Relaxed structures from a DFT study of an O vacancy near the interface of monoclinic HfO2(001) on amorphous SiO2

They can include metastable forms and reference structures, such as a clean host or a free molecule. Learned potentials proposed many of the starting structures, and made any amorphous part.

A periodic cell (Hf50O177Si39, charge +1, net moment 1 μB), relaxed in r2SCAN:
266
Lattice="11.4649 0 0 0.1224 11.5557 0 0 0 26.6217" pbc="T T T"
O 10.496 1.812 0.104
O 0.533 4.061 0.051
O 2.883 8.622 0.084
O 7.938 8.812 0.107
O 3.451 11.301 0.08
O 1.17 6.715 0.192
O 6.155 4.145 0.292
O 2.782 2.279 0.49
O 9.658 5.284 0.537
O 0.591 9.298 0.509
O 7.457 0.234 0.613
Hf 5.682 11.389 0.684
O 5.459 6.999 0.751
Hf 3.55 6.766 0.955
Hf 9.998 9.004 0.978
Hf 0.784 2.221 1.223
Hf 7.759 4.482 1.237
Hf 9.121 0.777 1.403
Hf 4.729 3.176 1.371
Hf 2.411 10.084 1.546
Hf 0.14 5.571 1.586
O 3.617 4.882 1.748
Hf 6.825 7.973 1.681
O 1.198 0.303 1.772
O 8.312 2.678 1.804
O 5.86 9.717 1.886
O 10.639 7.345 2.001
O 5.476 1.436 2.347
O 10.133 10.68 2.394
O 0.918 3.761 2.543
O 7.753 6.154 2.461
O 3.296 8.345 2.563
O 10.819 1.738 2.741
O 8.618 8.66 2.723
O 6.298 4.013 2.817
O 1.69 6.264 2.817
O 3.863 10.958 2.771
O 3.545 2.841 3.221
O 10.337 5.11 3.236
O 8.143 0.551 3.282
O 1.252 9.727 3.269
O 5.89 7.57 3.497
Hf 7.148 2.289 3.684
Hf 2.628 4.607 3.697
Hf 9.501 6.963 3.711
Hf 4.841 9.344 3.746
Hf 0.342 11.549 3.653
Hf 3.976 1.046 4.023
Hf 1.778 7.925 4.128
Hf 8.672 10.295 4.096
Hf 10.865 3.346 4.156
Hf 6.323 5.679 4.173
O 1.941 0.78 4.41
O 8.858 3.034 4.505
O 4.326 5.381 4.479
O 6.659 10.025 4.456
O 11.233 7.551 4.567
O 5.867 1.311 5.029
O 10.553 10.547 5.046
O 1.315 3.631 5.103
O 8.226 5.924 5.116
O 3.652 8.244 5.157
O 11.155 1.465 5.34
O 4.375 10.721 5.344
O 6.604 3.777 5.388
O 2.067 6.075 5.421
O 8.955 8.383 5.377
O 3.599 2.045 5.904
O 1.367 8.972 5.92
O 8.285 11.299 5.927
O 10.503 4.378 5.965
O 5.962 6.587 6.056
Hf 1.596 1.737 6.287
Hf 8.484 4.056 6.346
Hf 10.857 8.617 6.343
Hf 6.283 10.963 6.292
Hf 3.932 6.355 6.379
Hf 9.909 0.416 6.707
Hf 5.318 2.749 6.715
Hf 3.111 9.652 6.739
Hf 0.777 5.062 6.788
Hf 7.705 7.345 6.786
O 2.142 11.446 7.047
O 8.977 2.237 7.136
O 4.368 4.533 7.149
O 6.718 9.123 7.099
O 11.322 6.855 7.242
O 10.885 10.277 7.649
O 6.215 1.052 7.658
O 1.657 3.353 7.721
O 8.579 5.654 7.772
O 4.007 7.958 7.767
O 4.785 10.525 7.927
O 0.103 1.293 7.955
O 7.021 3.629 8
O 9.357 8.193 8.043
O 2.448 5.919 8.053
O 8.83 0.084 8.523
O 4.279 2.433 8.548
O 2.009 9.298 8.51
O 11.157 4.708 8.633
O 6.667 7.035 8.688
Hf 7.92 1.877 8.903
Hf 5.668 8.809 8.933
Hf 1.093 11.113 8.878
Hf 3.322 4.21 8.982
Hf 10.234 6.515 9.074
Hf 4.71 0.598 9.281
Hf 0.163 2.894 9.376
Hf 7.103 5.208 9.429
Hf 9.387 9.836 9.352
Hf 2.488 7.556 9.454
O 2.714 0.248 9.677
O 7.4 9.533 9.724
O 9.639 2.444 9.887
O 5.095 4.898 9.872
O 0.523 7.112 9.934
O 11.264 10.116 10.217
O 6.598 0.842 10.254
O 2.022 3.175 10.322
O 8.962 5.378 10.402
O 4.425 7.735 10.394
O 0.466 0.989 10.543
O 7.335 3.301 10.544
O 5.139 10.234 10.499
O 2.821 5.602 10.657
O 9.679 7.913 10.759
O 4.329 1.623 11.084
O 2.104 8.852 11.115
O 8.979 10.966 11.136
O 11.252 3.88 11.278
Hf 2.322 1.215 11.527
O 6.715 6.136 11.543
Hf 9.217 3.653 11.595
Hf 4.709 5.93 11.632
Hf 7.067 10.47 11.58
Hf 0.104 8.272 11.718
Hf 6.141 2.205 11.789
Hf 10.759 11.544 11.831
Hf 3.851 9.472 11.884
Hf 1.553 4.593 12.052
Hf 8.395 7.055 12.404
O 7.539 8.786 12.39
O 3.053 11.159 12.373
O 5.016 3.855 12.503
O 1.444 6.9 12.596
O 11.027 9.863 12.743
O 9.657 1.65 12.815
O 7.21 0.671 12.885
O 2.546 2.893 12.87
O 4.005 7.734 13.011
O 0.73 0.696 13.129
O 7.623 3.076 13.063
O 9.327 4.982 13.109
O 5.479 10.492 13.058
O 10.455 7.117 13.226
O 3.283 5.41 13.289
Si 4.01 3.093 13.549
O 4.786 1.584 13.637
Si 8.261 1.701 13.64
Si 2.713 6.904 13.594
O 0.459 4.802 13.68
Si 10.576 5.616 13.949
Si 5.048 0.02 14.208
O 1.633 9.858 14.28
O 7.956 7.008 14.428
Si 0.9 11.345 14.451
O 3.935 3.529 15.064
O 2.314 7.427 15.085
O 3.983 10.953 15.075
O 10.873 11.128 15.097
O 8.206 1.655 15.277
O 6.154 0.181 15.381
O 9.057 9.201 15.406
Si 1.637 8.827 15.542
O 10.366 5.453 15.555
O 1.625 0.473 15.681
Si 8.268 7.822 15.752
O 0.093 8.703 15.983
Si 10.405 9.851 15.973
Si 6.893 1.333 16.201
Si 2.955 11.127 16.285
O 6 2.664 16.492
Si 4.63 3.559 16.498
O 6.91 8.369 16.525
O 2.465 9.624 16.708
O 4.856 5.131 16.814
O 9.014 7.024 16.988
Si 10.231 5.942 17.08
O 3.504 0.327 17.54
O 3.527 2.988 17.523
O 10.147 10.345 17.485
O 0.149 6.631 17.577
O 4.644 7.701 17.578
O 7.216 0.64 17.662
Si 4.227 6.139 17.913
Si 6.084 8.361 17.863
O 2.645 6.012 18.064
O 9.982 4.773 18.223
Si 3.1 1.679 18.349
O 1.526 1.65 18.671
Si 1.228 6.387 18.746
Si 7.115 11.094 18.805
Si 10.122 10.559 19.064
O 4.993 5.753 19.276
O 6.63 7.824 19.281
O 10.75 0.365 19.453
O 8.504 10.639 19.452
O 1.429 7.716 19.626
O 4.009 1.713 19.67
Si 10.719 4.408 19.658
O 0.678 5.188 19.68
Si 0.402 1.475 19.83
O 5.886 11.262 19.806
O 11.032 2.846 19.904
O 10.813 9.341 19.861
Si 6.147 6.484 20.123
O 7.42 5.537 20.314
O 1.845 10.15 20.442
Si 0.792 8.908 20.487
Si 4.818 0.762 20.673
O 9.816 4.861 20.925
O 1.196 1.027 21.192
O 5.92 1.669 21.412
O 5.472 6.827 21.548
Si 8.348 5.024 21.553
Si 2.195 11.255 21.594
O 3.812 11.553 21.562
O 5.228 4.167 21.929
O 0.588 8.477 22.033
O 7.75 3.588 22.086
Si 6.258 2.971 22.32
Si 5.038 5.648 22.587
O 8.308 6.172 22.712
O 1.711 10.617 23.018
O 3.546 5.787 23.108
Si 0.752 9.324 23.408
O 6.033 2.418 23.829
O 6.027 5.737 23.86
O 10.77 9.791 23.921
Si 7.391 6.562 24.019
O 10.114 0.673 24.324
O 7.078 8.12 24.268
O 11.224 2.956 24.414
O 1.704 4.638 24.355
O 8.275 10.358 24.48
O 3.525 1.395 24.568
Si 3.211 5.136 24.569
O 1.343 8.398 24.588
O 10.709 5.477 24.754
Si 9.798 10.732 24.793
Si 4.807 2.389 24.875
O 4.152 3.854 24.904
Si 0.325 4.328 25.065
Si 11.084 1.579 25.204
O 8.148 5.993 25.334
Si 7.263 9.379 25.299
O 1.122 1.031 25.65
O 3.452 6.184 25.713
O 5.938 10.178 25.712
Si 9.697 6.197 25.787
Si 2.754 1.065 25.964
O 10.143 7.711 25.995
Si 1.381 8.201 26.191
O 5.231 1.806 26.342
O 9.973 10.736 26.407

A periodic cell (Hf50O177Si39, charge +2), relaxed in r2SCAN:
266
Lattice="11.4649 0 0 0.1224 11.5557 0 0 0 26.6217" pbc="T T T"
O 10.496 1.838 0.125
O 0.515 4.091 0.068
O 2.891 8.642 0.117
O 7.932 8.84 0.103
O 3.453 11.336 0.087
O 1.141 6.752 0.191
O 6.185 4.177 0.301
O 2.788 2.317 0.496
O 9.64 5.343 0.508
O 0.601 9.337 0.528
O 7.468 0.257 0.626
Hf 5.689 11.424 0.7
O 5.447 7.022 0.785
Hf 3.54 6.793 1.021
Hf 10.004 9.038 0.984
Hf 0.79 2.251 1.238
Hf 7.783 4.506 1.258
Hf 9.128 0.803 1.419
Hf 4.753 3.208 1.381
Hf 0.138 5.604 1.59
Hf 2.423 10.118 1.563
Hf 6.828 8 1.685
O 1.213 0.337 1.787
O 8.326 2.701 1.823
O 3.639 4.896 1.776
O 5.866 9.744 1.891
O 10.637 7.372 2.002
O 5.492 1.465 2.349
O 10.145 10.707 2.402
O 7.761 6.182 2.473
O 0.929 3.793 2.556
O 3.308 8.38 2.591
O 8.623 8.689 2.726
O 10.832 1.764 2.756
O 6.309 4.035 2.828
O 1.718 6.297 2.798
O 3.879 10.988 2.783
O 3.557 2.858 3.236
O 10.336 5.131 3.232
O 8.153 0.574 3.298
O 1.263 9.754 3.282
O 5.905 7.599 3.513
Hf 0.23 0.018 3.665
Hf 7.157 2.312 3.697
Hf 2.639 4.625 3.703
Hf 9.504 6.99 3.715
Hf 4.856 9.369 3.761
Hf 3.986 1.068 4.038
Hf 1.79 7.95 4.139
Hf 8.683 10.317 4.105
Hf 10.876 3.37 4.165
Hf 6.332 5.703 4.18
O 1.954 0.791 4.432
O 8.87 3.055 4.513
O 4.336 5.405 4.486
O 6.672 10.051 4.467
O 11.244 7.576 4.564
O 5.878 1.327 5.041
O 1.329 3.645 5.119
O 8.236 5.943 5.125
O 10.566 10.564 5.057
O 3.666 8.26 5.174
O 11.168 1.483 5.355
O 6.612 3.791 5.394
O 2.073 6.092 5.414
O 8.964 8.403 5.379
O 4.389 10.738 5.364
O 3.611 2.058 5.923
O 1.381 8.993 5.931
O 8.3 11.312 5.943
O 10.514 4.399 5.971
O 5.973 6.599 6.069
Hf 1.611 1.748 6.298
Hf 8.496 4.07 6.346
Hf 10.868 8.639 6.343
Hf 6.299 10.979 6.305
Hf 3.942 6.37 6.381
Hf 9.927 0.429 6.716
Hf 5.333 2.76 6.726
Hf 0.792 5.076 6.789
Hf 7.716 7.363 6.788
Hf 3.128 9.667 6.752
O 8.991 2.25 7.137
O 4.37 4.537 7.149
O 6.727 9.138 7.111
O 2.171 11.467 7.079
O 11.326 6.865 7.23
O 6.231 1.064 7.67
O 1.675 3.364 7.742
O 10.904 10.291 7.662
O 8.593 5.667 7.779
O 4.021 7.97 7.782
O 0.122 1.303 7.977
O 7.033 3.642 7.998
O 2.457 5.938 8.042
O 9.369 8.21 8.041
O 4.8 10.537 7.955
O 8.849 0.099 8.536
O 2.024 9.312 8.521
O 4.297 2.436 8.581
O 11.179 4.721 8.642
O 6.684 7.051 8.694
Hf 7.934 1.888 8.897
Hf 5.683 8.82 8.947
Hf 1.117 11.124 8.895
Hf 3.325 4.214 8.973
Hf 10.253 6.528 9.057
Hf 4.723 0.6 9.306
Hf 0.188 2.902 9.388
Hf 7.121 5.221 9.415
Hf 2.504 7.567 9.448
Hf 9.399 9.849 9.354
O 2.736 0.232 9.738
O 7.414 9.547 9.737
O 5.11 4.914 9.842
O 9.66 2.468 9.877
O 0.534 7.15 9.909
O 11.278 10.125 10.228
O 6.62 0.844 10.258
O 2.053 3.163 10.361
O 8.975 5.411 10.418
O 4.434 7.735 10.41
O 7.354 3.309 10.538
O 5.158 10.232 10.54
O 0.494 1.001 10.58
O 2.824 5.594 10.624
O 9.692 7.928 10.751
O 4.359 1.58 11.148
O 2.118 8.875 11.123
O 8.997 10.96 11.156
O 11.27 3.898 11.277
O 6.727 6.14 11.51
Hf 2.351 1.208 11.582
Hf 9.241 3.668 11.578
Hf 4.724 5.933 11.582
Hf 7.082 10.464 11.603
Hf 0.12 8.284 11.699
Hf 6.179 2.203 11.783
Hf 10.784 11.541 11.832
Hf 3.851 9.487 11.917
Hf 1.579 4.577 12.044
Hf 8.417 7.038 12.335
O 5.049 3.842 12.438
O 7.558 8.774 12.393
O 1.449 6.863 12.522
O 3.068 11.163 12.468
O 9.701 1.673 12.768
O 11.058 9.864 12.76
O 7.245 0.672 12.89
O 2.593 2.891 12.945
O 3.98 7.758 13.048
O 7.655 3.08 13.06
O 9.348 4.997 13.101
O 5.489 10.5 13.123
O 0.728 0.653 13.198
O 3.308 5.398 13.22
O 10.465 7.139 13.223
Si 2.701 6.87 13.542
Si 8.316 1.705 13.597
Si 4.083 3.138 13.553
O 0.48 4.809 13.687
O 4.82 1.604 13.761
Si 10.601 5.636 13.93
Si 5.075 0.017 14.287
O 1.636 9.745 14.277
O 7.868 6.953 14.368
Si 0.873 11.225 14.464
O 4.25 3.798 14.999
O 2.218 7.261 15.044
O 10.836 11.031 15.118
O 8.324 1.633 15.234
O 4.051 10.988 15.247
O 6.268 0.105 15.414
O 9.018 9.111 15.41
O 10.37 5.532 15.545
Si 1.603 8.678 15.506
Si 8.182 7.761 15.677
O 1.568 0.252 15.774
O 11.531 8.62 15.989
Si 10.37 9.754 15.979
Si 7.036 1.286 16.15
Si 4.654 3.286 16.45
O 6.787 8.393 16.438
Si 2.913 10.923 16.363
O 6.098 2.55 16.488
O 2.523 9.364 16.663
O 3.442 2.372 16.962
O 8.775 6.901 16.965
Si 10.088 5.911 17.072
O 4.552 7.122 17.184
O 4.741 4.576 17.393
O 10.052 10.197 17.508
Si 5.913 7.795 17.565
O 7.483 0.705 17.651
O 11.355 6.7 17.72
O 3.351 11.504 17.81
O 2.377 5.829 17.99
Si 3.96 5.809 18.025
O 9.881 4.665 18.136
Si 3.005 1.496 18.229
O 1.495 1.828 18.649
Si 1.046 6.344 18.779
Si 7.392 11.521 19.011
O 6.284 7.83 19.104
Si 10.215 10.521 19.055
O 10.863 0.335 19.293
O 4.037 1.796 19.439
O 4.559 5.937 19.506
Si 10.564 4.356 19.611
O 8.628 10.761 19.596
O 0.515 5.138 19.704
O 1.43 7.64 19.651
O 6 11.442 19.73
Si 0.385 1.514 19.786
O 10.884 2.799 19.916
O 10.86 9.319 19.89
O 7.177 5.652 20.247
Si 5.874 6.581 20.174
O 1.885 10.111 20.415
Si 4.783 0.906 20.548
Si 0.841 8.866 20.512
O 9.604 4.905 20.782
O 1.179 1.018 21.125
O 5.831 1.851 21.299
O 3.685 0.084 21.4
Si 8.175 5.137 21.459
Si 2.202 11.262 21.531
O 5.382 6.996 21.638
O 7.626 3.703 22.023
O 5.119 4.312 21.953
O 0.642 8.473 22.06
Si 6.145 3.098 22.299
O 8.202 6.293 22.598
Si 4.964 5.78 22.667
O 1.759 10.645 22.97
O 3.483 5.911 23.2
Si 0.793 9.363 23.416
O 5.97 2.446 23.764
O 6.009 5.815 23.885
O 10.807 9.846 23.897
Si 7.377 6.651 23.981
O 7.051 8.197 24.248
O 10.118 0.706 24.329
O 11.181 2.996 24.434
O 1.71 4.6 24.379
O 8.3 10.386 24.474
O 3.509 1.435 24.574
Si 3.185 5.163 24.628
O 1.382 8.463 24.609
O 10.746 5.54 24.747
Si 9.821 10.76 24.794
Si 4.792 2.423 24.874
O 4.173 3.903 24.896
Si 0.313 4.355 25.081
Si 11.075 1.614 25.221
O 8.191 6.059 25.236
Si 7.267 9.433 25.303
O 1.118 1.073 25.658
O 5.947 10.241 25.709
O 3.417 6.18 25.792
Si 9.713 6.259 25.76
Si 2.749 1.1 25.977
O 10.153 7.774 25.98
Si 1.389 8.238 26.213
O 5.244 1.845 26.331
O 9.99 10.759 26.406

A periodic cell (Hf50O177Si39, charge +1, net moment 1 μB), relaxed in r2SCAN:
266
Lattice="11.4649 0 0 0.1224 11.5557 0 0 0 26.6217" pbc="T T T"
O 0.547 4.068 0.044
O 10.489 1.828 0.102
O 2.883 8.631 0.075
O 7.942 8.816 0.112
O 3.446 11.306 0.085
O 1.183 6.723 0.196
O 6.141 4.146 0.297
O 2.781 2.28 0.497
O 9.658 5.279 0.543
O 0.589 9.299 0.502
O 7.452 0.248 0.603
O 5.47 7.007 0.736
Hf 5.683 11.388 0.652
Hf 3.559 6.769 0.915
Hf 9.997 9.004 0.969
Hf 0.78 2.224 1.213
Hf 7.751 4.487 1.231
Hf 9.119 0.778 1.391
Hf 4.711 3.175 1.357
Hf 2.402 10.084 1.538
Hf 0.137 5.575 1.574
O 3.607 4.896 1.747
Hf 6.822 7.986 1.675
O 1.188 0.304 1.775
O 8.302 2.683 1.807
O 5.856 9.73 1.893
O 10.637 7.348 2.009
O 5.463 1.443 2.349
O 10.125 10.684 2.4
O 0.908 3.765 2.539
O 7.747 6.159 2.464
O 3.283 8.345 2.559
O 10.811 1.741 2.74
O 8.613 8.662 2.73
O 6.293 4.021 2.821
O 1.664 6.263 2.834
O 3.842 10.956 2.783
O 3.529 2.844 3.216
O 10.326 5.11 3.238
O 8.124 0.546 3.274
O 1.237 9.725 3.268
O 5.873 7.569 3.488
Hf 0.331 11.549 3.645
Hf 7.136 2.289 3.672
Hf 2.62 4.612 3.687
Hf 9.495 6.961 3.707
Hf 4.828 9.344 3.739
Hf 3.966 1.05 4.013
Hf 10.852 3.348 4.146
Hf 1.766 7.927 4.12
Hf 8.661 10.299 4.091
Hf 6.316 5.685 4.166
O 1.929 0.781 4.413
O 8.845 3.028 4.514
O 4.318 5.382 4.486
O 6.65 10.006 4.477
O 11.221 7.551 4.576
O 5.855 1.311 5.031
O 1.299 3.632 5.1
O 8.215 5.922 5.127
O 10.539 10.544 5.052
O 3.637 8.245 5.159
O 11.139 1.461 5.343
O 6.591 3.782 5.394
O 2.057 6.074 5.428
O 8.943 8.38 5.393
O 4.367 10.72 5.35
O 3.585 2.053 5.898
O 1.354 8.975 5.923
O 8.271 11.315 5.921
O 10.49 4.378 5.968
O 5.953 6.613 6.054
Hf 1.583 1.737 6.277
Hf 8.473 4.054 6.343
Hf 10.847 8.616 6.342
Hf 6.274 10.964 6.29
Hf 3.923 6.358 6.372
Hf 9.897 0.411 6.702
Hf 5.304 2.753 6.705
Hf 3.097 9.655 6.734
Hf 0.766 5.058 6.779
Hf 7.698 7.343 6.794
O 8.968 2.234 7.149
O 2.131 11.448 7.052
O 4.362 4.541 7.153
O 11.307 6.851 7.248
O 6.746 9.144 7.154
O 6.198 1.057 7.664
O 1.641 3.355 7.72
O 10.867 10.278 7.657
O 8.568 5.652 7.79
O 4 7.961 7.772
O 4.774 10.521 7.929
O 0.086 1.29 7.957
O 7.008 3.627 8.007
O 2.433 5.924 8.057
O 9.349 8.189 8.067
O 8.784 0.058 8.525
O 4.252 2.434 8.534
O 1.996 9.297 8.515
O 11.138 4.703 8.638
O 6.641 7.024 8.694
Hf 7.903 1.873 8.894
Hf 5.641 8.798 8.936
Hf 1.076 11.113 8.877
Hf 3.308 4.213 8.977
Hf 10.23 6.504 9.07
Hf 4.676 0.608 9.269
Hf 0.154 2.886 9.374
Hf 7.082 5.202 9.44
Hf 9.384 9.834 9.363
Hf 2.474 7.556 9.453
O 2.696 0.249 9.678
O 7.398 9.454 9.825
O 9.625 2.427 9.892
O 5.081 4.878 9.882
O 0.507 7.121 9.942
O 11.24 10.116 10.218
O 6.578 0.819 10.267
O 2.01 3.173 10.319
O 4.41 7.738 10.398
O 0.45 0.982 10.543
O 7.334 3.283 10.545
O 8.947 5.395 10.452
O 5.121 10.244 10.489
O 2.815 5.602 10.655
O 9.663 7.904 10.785
O 4.319 1.638 11.066
O 2.094 8.86 11.122
O 8.952 10.973 11.146
O 11.237 3.861 11.279
Hf 2.311 1.214 11.534
O 6.702 6.093 11.534
Hf 7.009 10.59 11.541
Hf 9.215 3.598 11.608
Hf 4.689 5.919 11.649
Hf 0.112 8.269 11.738
Hf 6.113 2.24 11.807
Hf 10.74 11.549 11.846
Hf 3.845 9.459 11.889
Hf 1.552 4.583 12.047
O 7.476 8.716 12.231
Hf 8.472 6.915 12.319
O 3.09 11.166 12.37
O 4.994 3.857 12.528
O 1.448 6.892 12.594
O 10.985 9.855 12.733
O 9.624 1.661 12.835
O 7.19 0.706 12.873
O 2.535 2.893 12.868
O 4.004 7.717 13.006
O 0.733 0.684 13.099
O 7.606 3.095 13.078
O 9.309 4.988 13.104
O 5.512 10.474 13.052
O 10.477 7.078 13.206
O 3.268 5.404 13.294
O 4.746 1.571 13.616
Si 3.986 3.088 13.585
Si 2.707 6.902 13.609
Si 8.227 1.72 13.688
O 0.455 4.765 13.664
Si 10.588 5.587 13.955
Si 5.023 0.009 14.207
O 1.615 9.859 14.249
O 7.95 7.17 14.284
Si 0.906 11.354 14.445
O 3.969 10.896 15.048
O 3.914 3.524 15.091
O 2.295 7.444 15.08
O 10.876 11.159 15.072
O 6.132 0.202 15.339
O 8.158 1.655 15.308
O 9.017 9.287 15.382
O 10.365 5.396 15.539
Si 1.603 8.844 15.535
O 1.655 0.498 15.634
Si 8.235 7.894 15.714
O 11.513 8.718 15.926
Si 10.382 9.894 15.97
Si 6.837 1.31 16.264
Si 2.961 11.136 16.275
O 5.964 2.675 16.506
Si 4.612 3.61 16.54
O 6.88 8.28 16.487
O 2.412 9.654 16.698
O 4.829 5.197 16.786
O 9.07 7.061 16.859
Si 10.255 5.965 17.049
O 3.53 0.369 17.486
O 0.2 6.628 17.499
O 10.183 10.38 17.477
O 3.501 3.031 17.555
O 7.082 0.545 17.664
O 4.721 7.833 17.671
Si 4.299 6.269 17.91
Si 6.189 8.581 17.923
O 2.703 6.135 18.065
O 9.978 4.838 18.217
Si 3.097 1.688 18.35
O 1.517 1.583 18.646
Si 1.256 6.43 18.709
Si 6.929 10.816 18.683
Si 10.015 10.584 19.064
O 5.048 5.757 19.244
O 6.754 7.781 19.252
O 8.413 10.594 19.368
O 10.673 0.388 19.461
Si 10.742 4.436 19.633
O 0.702 5.216 19.628
O 1.353 7.76 19.601
O 3.997 1.702 19.67
Si 0.367 1.463 19.797
O 11.056 2.871 19.828
O 5.821 11.206 19.814
O 10.743 9.379 19.871
Si 6.223 6.485 20.071
O 7.451 5.478 20.31
O 1.793 10.175 20.436
Si 0.725 8.946 20.47
Si 4.816 0.723 20.653
O 9.855 4.845 20.93
O 1.15 1.045 21.18
O 5.901 1.64 21.422
Si 8.374 4.984 21.544
O 5.536 6.809 21.514
O 3.651 0.018 21.568
Si 2.164 11.28 21.579
O 5.251 4.148 21.92
O 0.548 8.499 22.024
O 7.772 3.55 22.091
Si 6.27 2.941 22.299
Si 5.072 5.642 22.54
O 8.332 6.127 22.719
O 1.678 10.64 23.013
O 3.575 5.778 23.072
Si 0.738 9.339 23.393
O 6.04 2.416 23.829
O 6.026 5.737 23.849
Si 7.402 6.537 24.002
O 10.763 9.79 23.953
O 10.108 0.683 24.331
O 1.715 4.665 24.343
O 7.113 8.103 24.264
O 11.244 2.962 24.409
Si 3.234 5.143 24.531
O 8.268 10.372 24.494
O 3.519 1.397 24.568
O 1.338 8.406 24.575
O 10.713 5.478 24.759
Si 9.792 10.744 24.798
Si 4.809 2.39 24.858
O 4.146 3.852 24.915
Si 0.342 4.338 25.053
Si 11.084 1.591 25.199
O 8.142 5.977 25.342
Si 7.269 9.364 25.287
O 1.117 1.043 25.67
O 3.466 6.194 25.683
O 5.937 10.151 25.715
Si 9.691 6.186 25.785
Si 2.754 1.071 25.962
O 10.14 7.699 26.009
Si 1.381 8.207 26.173
O 5.223 1.804 26.337
O 9.964 10.75 26.42
